Relaxed structures: C2/c LaNbO4(110) on Pnnm RuAs2(001)

2 cells of LaNbO4(110) on 2 of RuAs2(001), with [001] along [100]; the film is strained by +4.9% and −3.1% in the plane and −0.7% along its normal. The learned potential PET-MAD placed the film on the substrate, for up to three pairs of terminations. DFT then relaxed up to 6 Å on each side of the interface, with the rest of the substrate held and the rest of the film rigid, and the same atoms of each slab alone.

The interface (60 As, 16 La, 16 Nb, 64 O and 30 Ru atoms), relaxed in r2SCAN+rVV10:
186
Lattice="5.4274 0 0 0 12.3855 0 0 0 56" pbc="T T F"
As 0.889 2.238 7.206
As 4.548 3.947 7.21
As 0.889 8.431 7.206
As 4.548 10.14 7.21
Ru 5.427 -0.001 7.322
Ru 5.427 6.192 7.322
As 3.645 0.828 8.623
As 1.792 5.37 8.619
As 3.645 7.021 8.623
As 1.792 11.563 8.619
Ru 2.716 3.097 8.67
Ru 2.716 9.289 8.67
As 0.922 2.262 10.145
As 4.51 3.929 10.148
As 0.922 8.454 10.145
As 4.51 10.122 10.148
Ru 0.002 0 10.165
Ru 0.002 6.193 10.165
As 3.645 0.828 11.636
Ru 2.714 3.097 11.632
As 1.788 5.369 11.635
As 3.645 7.021 11.636
Ru 2.714 9.289 11.632
As 1.788 11.562 11.635
Ru 0 0 13.133
As 0.925 2.269 13.133
As 4.502 3.923 13.133
Ru 0 6.193 13.133
As 0.925 8.462 13.133
As 4.502 10.116 13.133
As 3.639 0.827 14.629
Ru 2.714 3.096 14.629
As 1.789 5.366 14.629
As 3.639 7.02 14.629
Ru 2.714 9.289 14.629
As 1.789 11.559 14.629
Ru 0 0 16.124
As 0.925 2.269 16.124
As 4.502 3.923 16.124
Ru 0 6.193 16.124
As 0.925 8.462 16.124
As 4.502 10.116 16.124
As 3.639 0.827 17.62
Ru 2.714 3.096 17.62
As 1.789 5.366 17.62
As 3.639 7.02 17.62
Ru 2.714 9.289 17.62
As 1.789 11.559 17.62
Ru 0 0 19.116
As 0.925 2.269 19.116
As 4.502 3.923 19.116
Ru 0 6.193 19.116
As 0.925 8.462 19.116
As 4.502 10.116 19.116
As 3.639 0.827 20.612
Ru 2.714 3.096 20.612
As 1.789 5.366 20.612
As 3.639 7.02 20.612
Ru 2.714 9.289 20.612
As 1.789 11.559 20.612
Ru 0 0 22.108
As 0.925 2.269 22.108
As 4.502 3.923 22.108
Ru 0 6.193 22.108
As 0.925 8.462 22.108
As 4.502 10.116 22.108
As 3.636 0.829 23.606
Ru 2.715 3.099 23.606
As 1.792 5.372 23.599
As 3.642 7.025 23.607
Ru 2.709 9.296 23.605
As 1.782 11.568 23.613
Ru 5.42 0.007 25.084
As 0.935 2.271 25.095
As 4.512 3.935 25.077
Ru 0.006 6.205 25.081
As 0.917 8.469 25.075
As 4.494 10.135 25.067
As 3.622 0.824 26.622
Ru 2.728 3.101 26.582
As 1.808 5.381 26.608
Ru 2.695 9.308 26.572
As 3.71 7.036 26.674
As 1.705 11.578 26.701
As 4.662 3.92 27.919
As 0.945 2.236 28.04
Ru 0.118 6.202 28.043
As 0.892 8.49 27.982
As 4.47 10.123 27.958
Ru 5.317 0.058 28.069
O 1.063 6.04 29.928
O 4.546 0.171 30.017
La 2.797 4.3 30.309
La 0.741 10.483 30.546
O 2.138 2.164 30.87
O 5.154 8.389 30.969
O 4.684 2.801 31.087
O 2.501 9.078 31.138
Nb 3.44 0.917 31.359
Nb 0.297 6.764 31.526
O 4.148 5.751 31.675
O 2.167 11.947 31.76
O 1.431 4.539 32.248
O 4.715 10.749 32.374
Nb 0.321 3.056 32.624
Nb 3.351 9.465 32.693
O 4.292 1.138 33.056
O 1.285 7.086 33.099
O 1.436 1.867 33.579
O 4.108 7.991 33.568
O 4.547 3.774 33.841
O 1.94 9.963 33.82
La 3.152 5.779 33.951
La 0.617 12.016 33.972
La 3.287 2.166 35.2
La 0.579 8.341 35.167
O 1.852 4.193 35.268
O 4.566 10.386 35.268
O 4.992 6.138 35.713
O 2.278 12.331 35.713
O 5.034 0.618 36.024
O 2.321 6.811 36.024
Nb 0.647 4.803 36.538
Nb 3.361 10.996 36.538
O 4.806 3.473 36.759
O 2.093 9.666 36.759
O 1.997 2.139 37.329
O 4.711 8.332 37.329
Nb 0.743 0.799 37.555
Nb 3.457 6.992 37.555
O 1.784 4.989 38.067
O 4.498 11.182 38.067
O 4.54 5.659 38.388
O 1.826 11.852 38.388
O 4.964 1.415 38.821
O 2.251 7.608 38.821
La 3.541 3.436 38.891
La 0.828 9.629 38.891
O 2.198 1.848 40.221
La 0.909 6.018 40.154
O 4.911 8.041 40.221
La 3.623 12.211 40.154
O 5.338 3.793 40.666
O 2.624 9.986 40.666
O 2.666 4.465 40.977
O 5.38 10.658 40.977
Nb 0.993 2.458 41.492
Nb 3.707 8.651 41.492
O 5.152 1.128 41.712
O 2.438 7.321 41.712
O 5.057 5.987 42.282
O 2.343 12.18 42.282
Nb 3.803 4.647 42.509
Nb 1.089 10.84 42.509
O 2.13 2.644 43.02
O 4.844 8.837 43.02
O 4.886 3.314 43.341
O 2.172 9.507 43.341
La 3.887 1.091 43.845
O 2.596 5.263 43.774
La 1.174 7.284 43.845
O 5.31 11.456 43.774
La 1.212 3.641 45.077
La 3.925 9.834 45.077
O 5.274 5.678 45.167
O 2.56 11.871 45.167
O 0.327 1.445 45.492
O 3.04 7.638 45.492
O 3.025 2.209 45.966
O 0.312 8.402 45.966
Nb 1.27 0.079 46.364
Nb 3.984 6.272 46.364
O 2.607 5.003 46.655
O 5.32 11.196 46.655
O 5.359 3.713 47.296
O 2.645 9.906 47.296
Nb 3.922 2.518 47.615
Nb 1.208 8.711 47.615
O 2.183 0.335 47.937
O 4.896 6.528 47.937
O 4.804 1.068 48.347
O 2.09 7.261 48.347
La 1.319 5.122 48.561
La 4.033 11.315 48.561
O 2.902 3.347 48.892
O 0.188 9.539 48.892

The strained slab of C2/c LaNbO4(110) alone (16 La, 16 Nb and 64 O atoms), relaxed in r2SCAN+rVV10:
96
Lattice="5.4274 0 0 0 12.3855 0 0 0 32" pbc="T T F"
O 4.302 0.069 6.635
O 1.462 6.202 6.613
La 3.021 4.407 6.943
La 0.486 10.655 6.992
O 2.253 2.261 7.187
O 5.115 8.509 7.242
O 4.847 2.916 7.577
O 2.359 9.251 7.56
Nb 3.304 0.905 7.917
Nb 0.463 6.984 7.938
O 4.429 5.803 8.195
O 1.928 12.021 8.264
O 1.693 4.521 8.842
O 4.592 10.778 8.888
Nb 0.401 3.165 9.136
Nb 3.234 9.481 9.147
O 1.433 7.297 9.539
O 4.263 1.207 9.56
O 1.487 1.887 10.002
O 4.164 8.067 9.975
O 1.922 10.034 10.346
O 4.611 3.857 10.352
La 3.219 5.875 10.442
La 0.571 12.083 10.468
La 3.29 2.246 11.677
La 0.572 8.429 11.657
O 1.855 4.277 11.76
O 4.568 10.47 11.76
O 2.281 0.03 12.205
O 4.994 6.222 12.205
O 5.037 0.702 12.516
O 2.323 6.895 12.516
Nb 0.65 4.888 13.03
Nb 3.364 11.08 13.03
O 4.809 3.558 13.251
O 2.095 9.75 13.251
O 2 2.223 13.821
O 4.714 8.416 13.821
Nb 0.746 0.883 14.048
Nb 3.46 7.076 14.048
O 1.787 5.073 14.559
O 4.501 11.266 14.559
O 4.542 5.743 14.88
O 1.829 11.936 14.88
O 4.967 1.5 15.313
O 2.253 7.692 15.313
La 3.544 3.52 15.383
La 0.83 9.713 15.383
La 0.912 6.103 16.646
La 3.625 12.295 16.646
O 2.2 1.932 16.713
O 4.914 8.125 16.713
O 5.34 3.877 17.158
O 2.627 10.07 17.158
O 2.669 4.55 17.47
O 5.383 10.742 17.47
Nb 0.996 2.543 17.984
Nb 3.71 8.735 17.984
O 5.155 1.212 18.204
O 2.441 7.405 18.204
O 5.06 6.071 18.775
O 2.346 12.264 18.775
Nb 3.805 4.731 19.001
Nb 1.092 10.924 19.001
O 2.133 2.728 19.512
O 4.847 8.921 19.512
O 4.888 3.398 19.834
O 2.175 9.591 19.834
La 3.89 1.175 20.337
O 2.599 5.347 20.266
La 1.176 7.368 20.337
O 5.313 11.54 20.266
La 1.214 3.725 21.569
La 3.928 9.918 21.569
O 5.277 5.763 21.66
O 2.563 11.955 21.66
O 0.329 1.529 21.984
O 3.043 7.722 21.984
O 3.028 2.293 22.458
O 0.314 8.486 22.458
Nb 1.273 0.164 22.857
Nb 3.986 6.356 22.857
O 2.609 5.087 23.147
O 5.323 11.28 23.147
O 5.362 3.797 23.788
O 2.648 9.99 23.788
Nb 3.925 2.602 24.108
Nb 1.211 8.795 24.108
O 2.185 0.419 24.429
O 4.899 6.612 24.429
O 4.807 1.152 24.839
O 2.093 7.345 24.839
La 1.322 5.207 25.054
La 4.036 11.399 25.054
O 2.905 3.431 25.384
O 0.191 9.623 25.384
